Relaxed structures from a DFT study of one Ar atom in amorphous Al2O3

They can include metastable forms, forms that only their symmetry keeps from distorting, and reference structures, such as a clean host or a free molecule. Many lattices were held, and may come from another functional. Learned potentials proposed many of the starting structures, and made any amorphous part.

A cell of the film with one added Ar (44 Al, 1 Ar and 66 O atoms), relaxed in r2SCAN+rVV10:
111
Lattice="10.3617 -0.0377 0.2703 -0.0327 10.7038 -0.0019 0.276 0.0016 10.5799" pbc="T T T"
O 1.481 3.761 0.045
Al 5.282 4.997 0.438
Al 4.853 2.131 0.53
O 5.164 0.374 0.645
O 2.353 10.075 0.58
O 3.93 3.828 0.712
O 9.851 9.773 0.748
Al 1.866 7.416 0.81
Al 7.912 6.126 0.881
O 9.452 5.259 1.01
Al 4.535 7.996 1.018
O 1.906 5.799 1.535
O 4.857 6.363 1.472
O 7.468 0.535 1.706
O 0.307 7.665 1.734
Al 2.227 4.015 1.792
O 10.102 1.332 1.851
O 6.525 4.717 1.869
Al 0.18 5.855 2.132
O 2.371 2.106 2.154
O 2.899 8.222 2.23
Al 2.719 10.013 2.227
Al 5.903 10.532 2.237
O 5.346 2.321 2.295
O 7.519 7.056 2.328
O 5.309 8.865 2.348
Al 10.135 9.239 2.453
Al 8.567 1.319 2.711
O 0.566 4.171 2.749
Al 0.944 1.362 2.817
Al 5.99 6.293 2.906
O 1.114 10.288 2.947
O 4.01 0.276 2.988
Al 6.596 3.357 2.964
Al 3.801 2.165 3.216
O 8.309 3.012 3.169
O 3.355 3.969 3.358
O 8.907 8.91 3.664
Al 3.349 7.801 3.894
O 9.7 6.131 4.006
O 4.593 6.551 4.039
Al 8.2 7.293 4.031
O 6.339 10.653 4.049
Al 9.759 3.528 4.189
O 8.933 0.631 4.272
O 0.436 2.129 4.333
O 7.085 5.887 4.401
Al 3.42 5.274 4.47
O 2.177 6.558 4.504
O 6.066 3.484 4.663
Al 4.7 10.638 4.666
O 3.342 9.312 4.838
Al 7.865 9.95 4.786
O 4.117 1.688 4.922
Al 0.516 6.321 5.075
O 7.146 8.339 5.298
Al 7.135 4.608 5.535
O 8.754 3.874 5.684
Al 9.973 0.861 5.767
Al 4.779 3.04 5.823
O 3.827 4.557 6.027
O 0.855 10.393 5.973
O 0.674 4.846 6.059
O 10.277 7.656 6.109
Al 2.571 9.973 6.314
O 5.153 10.088 6.375
O 8.54 10.529 6.479
Al 6.027 8.469 6.67
Al 0.336 8.93 6.882
O 6.19 4.779 7.005
O 2.997 0.784 7.146
O 10.398 2.033 7.174
O 5.296 2.327 7.334
Al 9.525 3.608 7.325
O 4.918 7.276 7.288
Al 4.506 5.587 7.437
O 2.086 8.718 7.447
Al 1.559 4.791 7.57
Ar 8.53 6.231 7.595
Al 4.874 0.612 7.664
Al 1.578 1.726 7.73
O 2.366 3.29 8.049
O 2.731 6.012 7.987
O 7.148 8.616 8.076
O 7.984 3.138 8.162
Al 8.162 10.162 8.175
Al 6.202 3.55 8.342
O 9.722 9.143 8.544
O 6.519 0.36 8.56
O 10.398 4.443 8.748
Al 2.693 7.63 8.737
O 4.132 10.16 8.913
O 4.711 4.55 8.976
O 1.267 0.901 9.295
O 8.763 0.517 9.502
Al 7.116 7.528 9.487
Al 8.011 2.099 9.618
Al 3.255 3.545 9.647
Al 2.899 0.349 9.814
O 3.824 1.864 9.846
O 1.213 7.608 9.773
Al 5.657 10.128 9.805
O 6.437 2.854 10.09
O 6.892 5.837 10.114
Al 10.075 8.469 10.145
O 8.655 7.489 10.347
O 3.592 7.59 10.29
O 6.02 8.54 10.375
O 9.439 2.597 10.519
Al 10.428 4.026 10.495
Al 10.13 0.797 10.684

A cell of the film (44 Al and 66 O atoms), relaxed in r2SCAN+rVV10:
110
Lattice="10.3617 -0.0377 0.2703 -0.0327 10.7038 -0.0019 0.276 0.0016 10.5799" pbc="T T T"
Al 4.905 2.127 0.48
Al 5.369 5.023 0.506
O 2.332 10.068 0.536
O 5.183 0.339 0.632
O 3.985 3.877 0.656
O 9.818 9.762 0.736
Al 1.892 7.467 0.785
Al 7.887 6.032 0.895
O 9.519 5.293 0.999
Al 4.571 7.958 0.971
O 1.962 5.851 1.536
O 6.788 4.608 1.557
O 4.982 6.372 1.574
O 7.493 0.506 1.714
O 10.095 1.342 1.833
Al 2.27 4.061 1.756
O 0.371 7.705 1.765
O 2.409 2.119 2.142
Al 0.228 5.878 2.114
O 5.393 2.394 2.242
O 2.986 8.293 2.202
Al 2.715 10.081 2.178
Al 5.937 10.5 2.231
O 7.626 7.089 2.309
O 5.499 8.727 2.361
Al 10.139 9.271 2.444
Al 8.558 1.353 2.707
O 0.613 4.181 2.724
Al 0.946 1.42 2.794
O 4.093 0.245 2.914
Al 6.644 3.495 2.886
O 1.128 10.337 2.921
Al 5.948 6.984 3.01
Al 3.862 2.219 3.159
O 8.332 3.048 3.166
O 3.401 4.034 3.312
O 8.983 8.913 3.726
Al 3.166 7.871 3.928
O 9.729 6.105 3.993
Al 8.294 7.278 4.023
O 6.324 10.644 4.034
O 4.513 6.762 4.112
Al 9.773 3.576 4.165
O 8.899 0.648 4.264
O 0.41 2.146 4.317
O 7.024 6.002 4.341
Al 3.454 5.35 4.43
O 2.095 6.567 4.515
O 6.084 3.568 4.602
Al 4.679 10.659 4.645
O 3.246 9.402 4.797
Al 7.851 9.957 4.778
O 4.127 1.715 4.853
Al 0.456 6.26 5.132
O 7.081 8.352 5.213
Al 7.124 4.725 5.483
O 8.753 4.008 5.644
Al 4.805 3.066 5.748
Al 9.936 0.859 5.753
O 0.762 10.319 5.935
O 3.878 4.599 5.969
O 0.695 4.764 6.045
O 10.086 7.462 6.29
Al 2.483 9.99 6.295
O 5.116 10.074 6.328
O 8.503 10.515 6.462
Al 6.009 8.453 6.638
Al 0.264 8.852 6.88
O 6.263 4.9 6.996
O 2.946 0.8 7.095
O 10.362 2.042 7.147
O 5.332 2.327 7.247
Al 9.536 3.673 7.268
O 4.831 7.334 7.301
Al 4.51 5.61 7.404
O 2.042 8.684 7.387
Al 4.868 0.609 7.607
Al 1.544 4.806 7.579
Al 1.538 1.746 7.713
O 2.327 3.294 8.04
O 2.72 6.017 7.962
O 7.212 8.505 7.984
O 8.004 3.186 8.098
Al 8.142 10.136 8.159
Al 6.216 3.588 8.278
O 6.485 0.249 8.477
O 9.713 9.172 8.564
O 10.358 4.528 8.721
Al 2.735 7.644 8.689
O 4.678 4.489 8.837
O 4.088 10.174 8.876
O 1.241 0.909 9.273
Al 7.148 7.492 9.429
O 8.718 0.544 9.476
Al 8.064 2.167 9.553
Al 3.284 3.559 9.605
Al 2.871 0.369 9.786
O 1.257 7.662 9.763
Al 5.621 10.115 9.766
O 3.819 1.866 9.853
O 6.441 2.784 9.972
O 6.82 5.845 10.001
Al 10.063 8.437 10.139
O 8.673 7.4 10.305
O 3.633 7.561 10.274
O 6.044 8.537 10.329
O 9.484 2.62 10.472
Al 10.455 4.068 10.468
O 1.793 3.811 10.598
Al 10.098 0.791 10.665

A cell of the film (44 Al and 66 O atoms), relaxed in r2SCAN+rVV10:
110
Lattice="10.3617 -0.0377 0.2703 -0.0327 10.7038 -0.0019 0.276 0.0016 10.5799" pbc="T T T"
Al 5.325 4.994 0.438
Al 4.806 2.186 0.536
O 5.167 0.436 0.592
O 2.357 10.097 0.551
O 3.916 3.881 0.698
O 9.839 9.805 0.748
Al 7.948 6.183 0.838
Al 1.889 7.451 0.779
O 9.471 5.292 0.96
Al 4.58 8.019 0.952
O 4.91 6.396 1.429
O 1.923 5.835 1.514
O 7.442 0.743 1.672
O 0.324 7.691 1.702
O 10.117 1.394 1.807
Al 2.234 4.058 1.763
O 6.512 4.702 1.891
O 2.382 2.152 2.113
Al 0.196 5.878 2.102
O 2.933 8.248 2.188
O 5.333 8.964 2.23
Al 2.744 10.034 2.192
Al 5.9 10.642 2.193
O 5.33 2.361 2.308
O 7.523 7.059 2.305
Al 10.153 9.257 2.442
Al 8.606 1.407 2.699
O 0.586 4.198 2.727
Al 0.959 1.396 2.775
Al 6 6.261 2.891
O 1.133 10.321 2.907
O 4.005 0.323 2.962
Al 6.625 3.354 3.002
Al 3.784 2.211 3.214
O 8.359 3.075 3.244
O 3.336 4.006 3.372
O 8.943 8.903 3.668
Al 3.375 7.832 3.848
O 6.376 -0.008 3.999
O 9.722 6.167 3.979
O 4.583 6.554 3.998
Al 8.197 7.297 4.009
O 8.95 0.615 4.211
O 0.452 2.117 4.319
Al 9.852 3.595 4.26
O 7.097 5.89 4.388
Al 3.357 5.317 4.491
O 2.166 6.678 4.491
Al 4.708 10.664 4.636
O 6.133 3.485 4.72
Al 7.85 9.963 4.739
O 3.363 9.341 4.793
O 4.126 1.715 4.905
Al 0.517 6.321 5.066
O 7.111 8.354 5.213
Al 7.178 4.66 5.574
Al 9.974 0.808 5.716
Al 4.79 3.056 5.802
O 8.819 3.97 5.763
O 0.934 4.777 5.811
O 0.79 10.255 5.87
O 3.914 4.605 6.014
Al 2.514 9.945 6.247
O 5.191 10.104 6.329
O 10.124 7.395 6.364
O 8.508 10.542 6.433
Al 6.048 8.47 6.626
Al 0.303 8.824 6.873
O 2.949 0.761 7.063
O 6.302 4.888 7.08
O 10.379 1.972 7.15
O 5.273 2.355 7.331
O 4.892 7.328 7.277
Al 9.43 3.483 7.389
Al 1.558 4.787 7.438
Al 4.531 5.628 7.429
O 2.076 8.675 7.378
Al 4.874 0.612 7.607
Al 1.577 1.728 7.7
O 2.341 3.297 8.002
O 2.719 5.998 7.954
O 7.252 8.535 7.967
Al 8.171 10.165 8.145
O 7.919 3.038 8.173
Al 6.188 3.579 8.345
O 6.515 0.316 8.505
O 9.762 9.231 8.537
O 10.353 4.488 8.603
Al 2.7 7.623 8.692
O 4.701 4.569 8.943
O 4.111 10.218 8.879
O 1.261 0.923 9.27
Al 7.154 7.512 9.402
O 8.717 0.512 9.529
Al 3.236 3.597 9.602
Al 7.956 2.082 9.69
O 1.231 7.652 9.746
Al 2.891 0.391 9.802
O 3.789 1.917 9.843
Al 5.635 10.153 9.774
O 6.405 2.914 10.116
O 6.937 5.831 10.085
Al 10.094 8.514 10.121
O 3.61 7.608 10.247
O 8.681 7.513 10.285
O 6.04 8.547 10.262
O 9.454 2.639 10.437
Al 10.424 4.085 10.401
O 1.741 3.833 10.565
Al 10.129 0.824 10.657

A cell of the film with one added Ar (44 Al, 1 Ar and 66 O atoms), relaxed in r2SCAN+rVV10:
111
Lattice="10.4265 -0.0272 -0.0919 -0.0272 10.315 0.1834 -0.0919 0.1834 10.7896" pbc="T T T"
Al 0.604 5.827 0.127
O 0.616 2.134 0.216
O 4.834 5.766 0.172
Al 2.878 9.748 0.293
O 9.108 9.224 0.38
O 4.443 0.407 0.457
Al 10.084 0.525 0.54
O 8.751 1.78 0.67
O 1.148 9.759 0.921
Al 9.809 3.273 1.04
O 2.157 5.545 0.959
Al 0.095 8.21 1.046
Al 6.992 4.567 1.134
O 9.712 6.552 1.191
Al 7.374 9.235 1.172
Al 2.07 2.696 1.334
O 5.747 8.483 1.305
O 6.06 3.069 1.525
Al 7.571 2.145 1.948
O 8.405 3.882 1.895
O 6.917 0.353 2.071
O 6.886 5.998 2.138
O 3.257 9.222 2.237
O 0.695 3.496 2.309
Al 4.989 10.073 2.33
O 9.999 0.11 2.367
O 2.079 1.262 2.422
Al 8.485 6.775 2.436
O 3.259 3.734 2.562
Al 2.792 5.447 2.553
O 8.131 8.496 2.647
Al 4.836 3.02 2.789
O 0.867 8.075 2.819
Al 1.383 9.862 2.757
O 4.07 6.59 3.003
O 4.572 1.348 3.3
Al 5.665 5.989 3.436
Al 8.37 10.273 3.415
O 8.185 1.874 3.591
Al 3.576 8.249 3.732
O 1.584 5.522 3.84
O 5.537 4.23 3.884
O 9.322 6.318 3.92
Al 2.917 1.223 3.98
Al 1.126 3.787 4.024
O 5.138 9.07 3.957
Al 0.559 6.956 4.176
O 6.682 6.904 4.533
O 2.268 9.832 4.478
Ar 0.031 0.836 4.906
O 2.286 2.623 4.917
Al 8.67 3.019 4.902
O 10.264 3.641 5.037
O 7.72 9.785 5.035
Al 6.401 8.581 5.073
Al 8.168 6.164 5.218
O 2.991 7.474 5.244
O 7.699 4.489 5.315
Al 5.957 4.299 5.647
O 0.503 7.803 5.727
O 4.866 5.533 6.02
Al 2.024 8.784 6.078
O 8.303 1.986 6.256
Al 8.327 0.239 6.356
O 8.364 7.38 6.406
Al 3.359 6.159 6.459
Al 1.898 2.79 6.743
O 2.127 4.872 6.679
O 5.987 8.414 6.788
O 3.395 9.626 6.839
O 5.983 3.094 6.881
O 1.499 1.018 7.042
O 9.691 9.723 7.16
Al 9.863 7.864 7.279
O 3.455 2.354 7.567
Al 7.308 2.238 7.81
Al 7.176 7.501 7.812
O 7.452 0.425 7.874
Al 3.146 0.616 7.854
O 3.42 7.264 7.892
Al 4.594 8.676 7.861
Al 0.969 5.035 7.993
O 7.084 5.73 8.011
O 9.898 5.932 7.994
O 1.144 8.506 7.985
O 0.793 3.296 8.139
Al 4.809 3.18 8.213
Al 0.625 10.287 8.374
O 8.556 3.236 8.651
O 8.488 8.209 8.76
O 4.645 10.223 8.778
O 4.449 4.725 8.877
Al 8.522 5.018 8.971
O 9.853 0.744 9.244
O 5.955 2.284 9.199
Al 2.125 7.6 9.215
O 5.722 7.6 9.212
O 2.148 0.178 9.289
Al 10.142 2.6 9.267
O 1.88 5.743 9.353
Al 5.817 5.744 9.352
Al 8.315 9.866 9.389
Al 5.487 0.747 9.884
O 9.925 4.566 10.334
O 7.237 5.165 10.297
Al 3.269 4.964 10.36
O 0.728 7.684 10.387
O 3.294 8.317 10.412
O 6.904 10.186 10.423
O 2.999 3.325 10.787
Al 4.877 7.721 10.866

A cell of the film with one added Ar (44 Al, 1 Ar and 66 O atoms), relaxed in r2SCAN+rVV10:
111
Lattice="10.4265 -0.0272 -0.0919 -0.0272 10.315 0.1834 -0.0919 0.1834 10.7896" pbc="T T T"
Al 0.548 5.838 0.125
O 0.559 2.126 0.181
O 4.758 5.805 0.151
Al 2.764 9.79 0.206
O 4.337 0.36 0.445
O 9.063 9.271 0.427
Al 10.059 0.537 0.634
O 8.723 1.758 0.714
O 2.112 5.555 0.94
O 1.096 9.76 0.944
Al 9.768 3.279 1.013
Al 6.973 4.537 1.139
Al 0.037 8.206 1.057
O 9.638 6.556 1.183
Al 7.305 9.243 1.209
Al 2.038 2.694 1.278
O 5.668 8.493 1.318
O 6.044 3.043 1.535
O 8.38 3.862 1.916
Al 7.554 2.128 1.997
O 6.88 0.353 2.111
O 6.844 5.957 2.152
O 2.01 1.261 2.341
O 0.67 3.512 2.265
Al 4.893 10.06 2.343
O 3.184 9.19 2.378
O 9.993 0.138 2.496
O 3.25 3.715 2.495
Al 2.76 5.405 2.519
Al 8.435 6.758 2.455
O 8.083 8.482 2.66
Al 4.8 2.977 2.775
O 0.777 8.067 2.812
Al 1.321 9.848 2.817
O 4.086 6.483 2.987
O 4.445 1.303 3.185
Al 5.66 5.88 3.483
Al 8.357 10.256 3.454
O 8.203 1.84 3.636
Al 3.676 8.097 3.685
O 1.559 5.501 3.813
Al 2.782 1.252 3.924
O 5.539 4.119 3.924
O 9.306 6.272 3.919
Al 1.087 3.767 3.985
O 5.161 9.006 3.955
Al 0.539 6.936 4.162
O 6.687 6.843 4.531
O 1.944 10.025 4.557
O 2.286 2.674 4.856
Al 8.677 2.984 4.935
O 7.721 9.756 5.046
O 10.303 3.511 5.074
Al 6.429 8.521 5.078
Al 8.176 6.14 5.24
O 2.913 7.534 5.176
O 7.703 4.467 5.336
Ar 5.387 0.967 5.678
Al 5.942 4.332 5.694
O 0.465 7.74 5.73
O 4.785 5.57 5.888
Al 1.901 8.871 5.982
O 8.274 1.993 6.291
Al 8.306 0.253 6.351
Al 3.285 6.193 6.407
O 8.305 7.399 6.395
O 2.055 4.912 6.644
Al 1.796 2.803 6.659
O 5.926 8.396 6.778
O 3.276 9.596 6.838
O 1.421 1.042 6.938
O 5.997 3.256 7.027
O 9.719 9.75 6.961
Al 9.82 7.891 7.237
O 3.391 2.385 7.518
Al 3.065 0.644 7.795
Al 7.136 7.54 7.828
Al 4.51 8.671 7.829
O 7.433 0.426 7.885
Al 7.263 2.247 7.86
O 3.361 7.251 7.874
Al 0.912 5.044 7.972
O 7.046 5.774 8.03
O 9.828 5.921 7.972
O 1.046 8.519 8.005
O 0.74 3.303 8.109
Al 4.725 3.184 8.264
Al 0.553 10.308 8.277
O 8.514 3.226 8.694
O 8.483 8.285 8.714
O 4.563 10.225 8.742
O 4.394 4.756 8.869
Al 8.477 5.017 8.978
O 2.057 0.242 9.23
O 9.8 0.728 9.169
O 5.868 2.247 9.223
Al 10.114 2.555 9.223
Al 2.047 7.607 9.194
O 5.679 7.631 9.217
O 1.808 5.758 9.338
Al 5.764 5.768 9.359
Al 8.272 9.899 9.431
Al 5.401 0.705 9.881
O 9.867 4.592 10.342
Al 3.209 4.993 10.332
O 7.173 5.146 10.299
O 0.672 7.693 10.399
O 3.214 8.353 10.39
O 6.833 10.166 10.44
O 2.941 3.338 10.717
Al 4.804 7.755 10.852

A cell of the film (44 Al and 66 O atoms), relaxed in r2SCAN+rVV10:
110
Lattice="10.4265 -0.0272 -0.0919 -0.0272 10.315 0.1834 -0.0919 0.1834 10.7896" pbc="T T T"
Al 0.579 5.845 0.117
O 4.779 5.809 0.145
O 0.585 2.123 0.195
Al 2.801 9.815 0.206
O 9.095 9.278 0.434
O 4.373 0.389 0.477
Al 10.086 0.541 0.652
O 8.748 1.762 0.726
O 2.135 5.554 0.945
Al 9.799 3.281 1.024
O 1.135 9.774 0.955
Al 6.995 4.535 1.144
Al 0.079 8.216 1.058
O 9.677 6.565 1.179
Al 7.333 9.258 1.217
Al 2.072 2.693 1.302
O 5.7 8.501 1.326
O 6.064 3.043 1.565
O 8.407 3.87 1.919
Al 7.583 2.136 2.012
O 6.906 0.363 2.126
O 6.883 5.976 2.135
O 0.696 3.501 2.283
O 2.084 1.265 2.376
Al 8.474 6.772 2.446
O 3.22 9.206 2.404
Al 4.928 10.073 2.384
O 10.029 0.148 2.508
O 3.283 3.719 2.509
Al 2.788 5.41 2.523
O 8.114 8.494 2.669
Al 4.829 2.978 2.825
O 0.809 8.072 2.816
Al 1.365 9.856 2.832
O 4.107 6.5 2.995
O 4.526 1.313 3.337
Al 5.697 5.911 3.45
Al 8.386 10.269 3.465
O 8.247 1.852 3.643
Al 3.697 8.109 3.711
O 1.583 5.506 3.815
O 5.563 4.171 3.917
O 9.322 6.278 3.921
Al 2.83 1.24 3.984
Al 1.12 3.771 3.997
O 5.18 9.022 3.979
Al 0.559 6.939 4.165
O 6.691 6.851 4.544
O 1.969 10.012 4.577
O 2.309 2.681 4.871
Al 8.717 2.983 4.953
O 10.343 3.518 5.099
Al 6.443 8.538 5.093
O 7.71 9.788 5.05
Al 8.185 6.141 5.24
O 2.963 7.53 5.209
O 7.73 4.461 5.353
Al 5.963 4.303 5.68
O 0.498 7.737 5.734
O 4.824 5.529 5.991
Al 1.944 8.869 6.013
O 8.332 1.979 6.301
Al 8.322 0.243 6.355
Al 3.325 6.193 6.443
O 8.331 7.396 6.398
Al 1.794 2.809 6.659
O 2.074 4.929 6.656
O 5.967 8.414 6.793
O 3.355 9.647 6.801
O 1.436 1.04 6.932
O 5.973 3.09 6.901
O 9.735 9.74 6.969
Al 9.851 7.888 7.235
O 3.392 2.395 7.509
Al 3.093 0.66 7.786
Al 7.28 2.224 7.836
Al 7.166 7.534 7.838
Al 4.554 8.711 7.826
O 7.434 0.409 7.876
O 3.403 7.289 7.889
Al 0.936 5.051 7.983
O 7.068 5.759 8.03
O 9.854 5.93 7.988
O 1.101 8.534 7.984
O 0.755 3.31 8.118
Al 4.755 3.177 8.204
Al 0.573 10.317 8.276
O 8.522 3.223 8.685
O 8.511 8.283 8.724
O 4.584 10.25 8.765
O 4.433 4.736 8.863
Al 8.498 5.011 8.983
O 2.083 0.249 9.226
O 9.816 0.735 9.162
O 5.897 2.273 9.202
Al 10.127 2.561 9.232
Al 2.089 7.625 9.2
O 5.721 7.633 9.228
O 1.846 5.769 9.339
Al 5.788 5.764 9.362
Al 8.292 9.902 9.431
Al 5.429 0.742 9.897
O 9.896 4.588 10.343
Al 3.239 4.983 10.328
O 7.197 5.143 10.303
O 0.705 7.705 10.392
O 3.248 8.371 10.407
O 6.863 10.197 10.451
O 2.959 3.337 10.73
Al 4.838 7.763 10.856

A cell of the film (44 Al and 66 O atoms), relaxed in r2SCAN+rVV10:
110
Lattice="10.7622 0.0518 -0.1231 0.0518 10.4534 0.0866 -0.1231 0.0866 10.4539" pbc="T T T"
Al 6.685 7.496 -0.01
O 0.312 1.044 0.321
O 3.092 4.43 0.42
O 5.582 8.928 0.881
Al 9.182 9.457 0.874
O 0.198 6.177 1.007
O 2.982 7.194 1.03
O 8.122 8.062 0.957
Al 3.823 8.799 1.039
O 6.003 1.39 1.098
Al 7.005 4.791 1.191
Al 10.405 4.625 1.313
Al 1.047 0.189 1.579
O 2.82 10.166 1.641
O 8.109 0.079 1.744
O 10.689 9.371 1.884
O 8.693 4.365 1.95
Al 6.326 10.144 1.97
Al 2.755 3.851 2.062
O 0.987 3.666 2.227
O 6.682 6.201 2.348
O 3.688 2.422 2.531
O 5.928 3.941 2.461
Al 5.57 2.211 2.638
Al 7.807 7.52 2.638
Al 2.836 6.935 2.739
Al 3.319 0.715 3.013
O 3.287 5.27 3.039
O 5.089 0.407 3.105
O 1.373 1.037 3.146
O 3.964 8.227 3.053
Al 8.543 0.95 3.162
O 9.698 2.191 3.154
O 6.769 8.827 3.196
Al 10.757 8.238 3.283
O 9.262 7.503 3.498
O 7.198 2.037 3.662
Al 8.607 3.685 3.662
O 1.422 7.179 3.69
Al 0.519 2.791 3.826
Al 6.005 5.138 3.855
Al 5.373 8.28 4.055
O 10.192 4.225 4.359
O 8.452 0.112 4.694
O 2.016 3.503 4.683
O 7.425 4.559 4.711
Al 3.138 4.818 4.741
O 3.062 0.186 4.793
Al 1.288 0.267 4.812
O 5.66 6.677 4.776
O 0.626 9.155 4.819
O 4.72 4.143 5.003
Al 7.257 1.344 5.446
O 0.586 1.656 5.541
Al 1.464 7.594 5.536
O 5.464 9.035 5.643
O 5.491 1.462 5.669
O 2.708 6.134 5.791
Al 10.439 5.089 5.862
Al 4.537 10.475 5.921
O 0.028 6.782 6.059
Al 8.619 9.512 6.159
O 8.044 2.665 6.268
Al 1.553 2.892 6.33
Al 4.794 2.955 6.312
Al 6.128 7.311 6.437
O 7.869 7.942 6.385
Al 7.489 4.446 6.649
O 8.946 5.473 6.645
O 3.174 2.38 6.881
O 7.595 0.218 7.001
O 0.757 4.207 7.044
Al 9.421 7.192 7.053
O 2.183 8.192 7.051
O 9.942 9.137 7.248
O 6.555 5.886 7.41
O 5.82 3.593 7.516
Al 3.061 6.562 7.487
O 4.603 7.489 7.506
O 4.216 10.432 7.67
Al 8.259 2.237 7.973
O 1.494 0.122 8.216
Al 2.93 1.208 8.308
O 9.869 1.584 8.318
O 8.138 3.913 8.415
O 3.775 5.035 8.494
Al 4.744 8.933 8.486
Al 10.482 10.25 8.64
Al 5.71 5.039 8.742
O 9.826 6.635 8.741
Al 1.967 8.869 8.663
Al 7.463 10.224 8.781
O 1.729 2.616 9.014
O 6.444 8.818 8.991
O 7.036 1.444 9.083
O 2.054 6.725 9.089
Al 8.918 5.185 9.267
O 4.111 2.101 9.404
Al 3.118 3.594 9.369
Al 0.086 2.447 9.636
O 8.957 9.926 9.633
O 0.548 8.767 9.717
O 3.443 9.02 9.661
Al 0.408 7.012 9.939
Al 5.782 2.254 10
O 5.137 6.533 10.013
O 10.121 4.034 10.103
O 5.965 3.985 10.242
O 7.579 5.918 10.232
Al 3.404 6.158 10.215

A cell of the film with one added Ar (44 Al, 1 Ar and 66 O atoms), relaxed in r2SCAN+rVV10:
111
Lattice="10.7622 0.0518 -0.1231 0.0518 10.4534 0.0866 -0.1231 0.0866 10.4539" pbc="T T T"
O 4.801 6.982 0.075
Al 6.5 7.604 0.061
O 0.668 1.027 0.254
O 3.018 4.365 0.387
Ar 8.768 2.146 0.497
O 5.602 9.123 0.875
Al 9.132 9.364 0.916
O 0.055 6.215 1.037
O 2.528 7.204 0.992
O 8.073 7.982 0.967
Al 3.886 8.569 0.959
O 5.987 1.381 1.187
Al 10.387 4.622 1.157
Al 6.925 4.847 1.177
Al 1.147 0.104 1.587
O 2.885 10.019 1.741
O 8.673 4.429 1.854
O 10.676 9.386 1.884
Al 2.7 3.808 2.034
O 8.146 10.408 1.953
Al 6.3 10.156 2.08
O 0.933 3.664 2.235
O 6.685 6.178 2.442
O 5.881 3.949 2.46
O 3.647 2.409 2.578
Al 5.542 2.225 2.696
Al 2.702 6.881 2.679
Al 7.795 7.51 2.668
O 4.034 7.982 2.908
Al 3.323 0.667 3.027
O 3.174 5.221 3.044
O 5.101 0.441 3.226
Al 8.569 0.925 3.197
O 1.38 1.025 3.163
O 9.709 2.184 3.195
O 6.713 8.776 3.234
Al 10.743 8.296 3.327
Al 8.58 3.682 3.541
O 9.241 7.573 3.549
O 7.241 2.073 3.654
O 1.405 7.236 3.747
Al 5.974 5.138 3.847
Al 0.503 2.839 3.889
Al 5.328 8.16 4.049
O 10.117 4.28 4.265
O 7.436 4.56 4.647
O 8.446 0.121 4.729
O 3.066 0.158 4.806
Al 3.119 4.837 4.777
O 5.627 6.611 4.842
Al 1.3 0.312 4.854
O 1.807 3.721 4.947
O 0.598 9.211 4.866
O 4.701 4.119 4.992
Al 7.311 1.386 5.457
O 0.621 1.71 5.606
Al 1.495 7.653 5.558
O 5.434 8.975 5.618
O 5.558 1.472 5.676
Al 10.462 5.165 5.684
O 2.709 6.161 5.83
Al 4.595 10.472 5.855
O 0.041 6.817 6.043
Al 8.605 9.515 6.18
O 8.146 2.696 6.272
Al 4.853 2.965 6.331
O 7.881 7.934 6.409
Al 7.507 4.451 6.459
Al 6.129 7.284 6.478
Al 1.486 2.92 6.604
O 9.024 5.434 6.674
O 3.238 2.395 6.821
O 7.651 0.259 7.042
O 2.247 8.252 7.035
Al 9.46 7.255 7.089
O 0.357 4.181 7.196
O 6.652 5.824 7.33
O 9.924 9.125 7.277
O 6.006 3.537 7.476
Al 3.115 6.588 7.514
O 4.663 7.471 7.583
O 4.265 10.44 7.609
Al 8.189 2.225 7.99
O 1.47 0.132 8.151
Al 2.979 1.146 8.224
Al 9.835 4.809 8.339
O 9.85 1.59 8.352
O 8.244 3.957 8.517
O 3.639 5.114 8.519
Al 4.705 8.959 8.498
O 1.758 2.662 8.654
O 10.008 6.562 8.666
Al 1.932 8.867 8.665
Al 10.461 10.247 8.655
Al 6.574 4.833 8.829
Al 7.43 10.212 8.809
O 6.909 1.417 9.043
O 2 6.84 9.041
O 6.403 8.831 8.993
Al 3.158 3.616 9.285
O 4.046 2.069 9.422
Al 0.264 2.348 9.568
O 3.386 9.162 9.64
O 0.498 8.819 9.727
O 8.926 9.963 9.696
O 10.518 4.046 9.889
Al 0.424 7.072 10.034
Al 5.696 2.157 10.071
O 7.016 6.027 10.142
Al 3.236 6.151 10.214
O 6.034 3.854 10.264
